Relaxed surfaces of In2ZnGeN4 (Pmn21)

Miller indices refer to the conventional cell with roughly a = 6.7 Å, b = 5.8 Å, c = 5.5 Å. A slab's termination, or an adsorbate's site, needn't be the most stable one. Unless it was free, the lattice is the bulk crystal's, which may come from another functional.

A (110) slab (6 Ge, 12 In, 24 N and 6 Zn atoms), relaxed in r2SCAN+rVV10:
48
Lattice="5.4442 0 0 0 8.8773 0 0 0 26.7014" pbc="T T F"
N 0.738 2.088 7.23
Zn 2.598 1.725 7.469
N 3.287 8.773 7.619
In 5.323 0.257 7.666
N 0.597 4.918 8.314
In 2.662 5.02 8.333
Ge 0.048 3.179 8.528
N 3.607 3.155 8.489
Ge 2.732 8.218 9.285
N 0.872 8.258 9.333
In 0.013 6.372 9.736
N 3.306 6.478 9.716
N 0.554 2.526 10.275
In 2.725 2.473 10.385
N 3.42 0.471 10.62
Zn 0.017 0.585 10.769
Zn 2.726 5.729 11.599
N 0.699 5.849 11.704
In 0.013 3.835 11.892
N 3.291 3.768 12.008
N 0.568 8.718 12.628
In 2.728 8.833 12.569
N 3.588 6.936 12.971
Ge 0.001 6.966 13.004
N 0.866 3.182 13.73
Ge 2.723 3.152 13.697
In 0.006 1.285 14.132
N 3.29 1.4 14.073
N 0.569 6.35 14.693
In 2.735 6.283 14.81
N 3.421 4.269 14.997
Zn 0.004 4.389 15.102
Zn 2.739 0.656 15.932
N 0.698 0.77 16.081
In 0.003 7.645 16.317
N 3.276 7.593 16.426
N 0.584 3.64 16.985
In 2.735 3.746 16.965
Ge 0.01 1.9 17.416
N 3.594 1.86 17.368
Ge 2.77 6.939 18.174
N 0.885 6.963 18.213
In 5.384 5.098 18.368
N 3.319 5.2 18.387
In 2.601 0.984 19.035
N 0.564 1.345 19.083
Zn 5.32 8.393 19.232
N 3.46 8.03 19.472

A (100) slab (4 Ge, 8 In, 16 N and 4 Zn atoms), relaxed in r2SCAN+rVV10 with the first 16 atoms held:
32
Lattice="5.4442 0 0 0 5.7976 0 0 0 26.2146" pbc="T T F"
N 3.415 0.741 10.531
Zn 0.003 0.915 10.531
Ge 2.716 4.819 10.531
N 0.86 4.869 10.531
N 3.282 3.954 12.102
In 2.72 1.873 12.2
In 5.442 3.924 12.224
N 0.56 1.843 12.322
N 3.582 0.929 13.893
Ge 5.439 0.978 13.893
Zn 2.726 4.883 13.893
N 0.693 5.056 13.893
N 0.56 1.843 15.463
In 2.72 1.873 15.585
In 5.442 3.924 15.562
N 3.282 3.954 15.683
N 3.625 0.929 7.136
N 0.75 5.013 7.125
Zn 2.637 5.088 7.408
Ge 5.342 0.734 7.465
N 0.607 1.847 8.758
In 2.76 1.9 8.802
In 0.018 3.893 8.783
N 3.311 3.958 8.972
N 3.418 0.73 17.294
Zn 0.001 0.911 17.301
Ge 2.721 4.801 17.277
N 0.857 4.869 17.293
In 2.562 1.916 18.842
In 5.371 3.733 18.832
N 3.296 3.906 18.79
N 0.518 1.761 19.063

A (210) slab (8 Ge, 16 In, 32 N and 8 Zn atoms), relaxed in r2SCAN+rVV10:
64
Lattice="5.4442 0 0 0 13.403 0 0 0 24.3129" pbc="T T F"
N 0.524 10.863 7.212
N 0.867 7.599 7.283
N 0.74 1.067 7.382
In 2.551 10.858 7.406
N 0.573 4.067 7.453
In 2.623 4.143 7.454
Zn 2.599 0.862 7.715
Ge 2.56 7.546 7.678
N 3.456 9.049 8.14
Zn 0.026 9.21 8.104
Ge 0.051 2.486 8.25
N 3.613 2.49 8.242
In 0.018 5.939 8.227
N 3.326 5.989 8.235
In 0.029 12.659 8.156
N 3.334 12.57 8.444
N 0.563 2.482 10.107
In 2.734 9.211 10.24
N 0.877 12.616 10.207
Ge 2.722 12.557 10.241
In 2.723 2.457 10.251
Zn 2.71 5.9 10.344
N 0.695 6.063 10.3
N 0.583 9.076 10.272
N 3.437 0.644 11.088
Zn 0.028 0.779 11.132
In 0.017 4.244 11.178
N 3.593 7.508 11.163
Ge 0.015 7.551 11.17
In 0.032 10.953 11.18
N 3.315 11.036 11.155
N 3.297 4.221 11.336
N 0.575 7.496 12.977
In 2.754 0.764 13.133
N 0.871 4.209 13.15
Ge 2.737 4.167 13.143
In 2.739 7.473 13.135
N 0.593 0.681 13.157
Zn 2.75 10.938 13.181
N 0.714 11.073 13.225
N 3.305 2.641 14.04
N 3.417 5.654 14.013
Zn 5.433 5.818 13.969
In 0.012 2.506 14.073
In 0 9.26 14.062
N 3.599 12.504 14.106
Ge -0.001 12.563 14.072
N 3.285 9.235 14.206
N 0.612 12.55 15.869
N 0.604 5.728 16.077
In 2.74 5.778 16.086
N 0.891 9.227 16.071
Ge 2.773 9.231 16.063
Zn 2.748 2.507 16.209
N 0.734 2.668 16.173
In 2.751 12.461 16.157
Ge 5.282 4.171 16.635
Zn 5.321 10.855 16.597
In 5.273 0.859 16.907
In 5.345 7.574 16.859
N 3.295 7.65 16.86
N 3.462 10.65 16.93
N 3.589 4.118 17.03
N 3.246 0.855 17.101

A (010) slab (4 Ge, 8 In, 16 N and 4 Zn atoms), relaxed in r2SCAN+rVV10:
32
Lattice="5.4442 0 0 0 6.7227 0 0 0 23.8845" pbc="T T F"
N 3.257 1.598 7.19
N 3.257 5.125 7.19
In 5.292 1.668 7.408
In 5.292 5.054 7.408
Ge 2.757 0 7.973
Zn 2.734 3.361 8.017
N 0.893 0 8.111
N 0.724 3.361 8.308
N 3.438 0 9.768
Zn 0.02 0 10.017
N 3.615 3.361 9.974
Ge 0.014 3.361 10.068
In 2.757 1.665 10.887
N 0.596 1.786 10.895
N 0.596 4.937 10.895
In 2.757 5.058 10.887
N 3.318 1.576 12.99
In 0.035 1.697 12.998
In 0.035 5.026 12.998
N 3.318 5.147 12.99
Ge 2.736 0 13.817
N 0.893 0 13.911
Zn 2.742 3.361 13.867
N 0.716 3.361 14.116
N 3.446 0 15.576
N 3.615 3.361 15.773
Zn 0.012 0 15.867
Ge 0.035 3.361 15.911
In 2.57 1.693 16.476
In 2.57 5.03 16.476
N 0.535 1.764 16.694
N 0.535 4.959 16.694

A (230) slab (14 Ge, 28 In, 56 N and 14 Zn atoms), relaxed in r2SCAN+rVV10:
112
Lattice="5.4442 0 0 0 23.2636 0 0 0 27.6534" pbc="T T F"
N 3.294 0.39 7.205
In 5.319 0.743 7.299
N 0.751 2.615 7.253
Zn 2.605 2.195 7.429
Ge 0.055 3.436 8.732
N 3.616 3.422 8.691
Ge 2.751 22.691 8.687
N 0.883 22.799 8.75
N 3.255 20.924 8.827
N 0.606 5.182 8.87
In 2.671 5.276 8.907
N 3.296 9.088 8.928
N 0.743 11.312 8.941
In 5.333 9.43 9.04
In 5.296 21.015 9.014
Zn 2.601 10.908 9.11
N 3.422 0.362 10.231
N 0.565 2.454 10.32
Zn 0.017 0.481 10.415
In 2.74 2.366 10.41
Ge 0.053 12.142 10.419
N 3.61 12.128 10.38
Zn 2.721 19.825 10.413
In 0.021 6.332 10.545
N 3.315 6.441 10.546
Ge 2.741 8.229 10.46
N 0.881 8.262 10.516
N 0.594 13.898 10.515
In 2.661 13.989 10.547
N 3.239 17.856 10.556
In 5.282 18.052 10.73
N 0.705 19.967 10.652
N 3.427 9.09 11.986
N 0.56 11.18 12.016
In 2.75 22.732 12.038
In 2.731 11.099 12.113
Ge 2.727 16.979 12.088
N 3.596 20.789 12.109
N 0.583 22.617 12.093
In 0.022 3.431 12.159
Zn 2.736 5.341 12.246
Zn 0.026 9.171 12.157
In 0.008 15.027 12.204
N 3.302 15.177 12.172
N 0.87 16.968 12.19
Ge 5.443 20.842 12.181
N 3.299 3.339 12.254
N 0.708 5.443 12.374
N 3.421 17.788 13.625
N 0.579 19.886 13.696
N 3.298 0.604 13.811
N 0.876 2.425 13.831
Ge 2.734 2.4 13.788
N 3.598 6.268 13.823
N 0.576 8.089 13.843
In 2.737 8.205 13.802
Zn 0.003 17.874 13.803
In 2.749 19.813 13.786
In 0.015 0.488 13.852
Ge 0.012 6.293 13.866
In 0.027 12.144 13.867
Zn 2.725 14.083 13.85
N 3.301 12.071 13.957
N 0.699 14.169 14.029
N 3.431 3.25 15.279
Zn 0.014 3.352 15.408
N 0.577 5.355 15.399
In 2.73 16.93 15.449
In 2.744 5.263 15.495
Ge 2.721 11.115 15.472
N 0.874 11.168 15.544
N 3.592 14.989 15.464
N 0.58 16.78 15.481
In 0.009 20.858 15.54
Zn 2.749 22.786 15.497
In 0.028 9.225 15.615
N 3.305 9.34 15.561
Ge 0.005 14.978 15.565
N 3.282 20.777 15.637
N 0.705 22.867 15.667
In 2.56 13.905 16.924
N 3.427 11.99 17.001
N 3.603 0.431 17.137
N 0.593 2.252 17.107
In 2.743 2.361 17.109
N 0.517 14.101 17.098
In 5.383 17.968 17.106
N 3.317 18.059 17.138
Ge 0.018 0.465 17.193
In 0.018 6.328 17.243
Zn 2.739 8.213 17.239
Zn 5.443 12.132 17.241
Ge 2.775 19.815 17.234
N 3.287 6.24 17.333
N 0.888 19.829 17.273
N 0.7 8.331 17.422
Zn 5.323 21.049 18.543
In 2.573 10.942 18.639
In 2.61 22.527 18.613
In 5.394 3.417 18.747
N 3.465 20.645 18.712
N 0.574 22.869 18.725
N 3.328 3.511 18.783
N 0.533 11.033 18.827
Ge 2.777 5.258 18.921
N 3.605 9.158 18.903
N 0.894 5.271 18.962
Ge 0.029 9.266 18.966
Zn 5.327 6.499 20.224
N 3.473 6.078 20.4
In 2.597 7.95 20.355
N 0.572 8.304 20.448
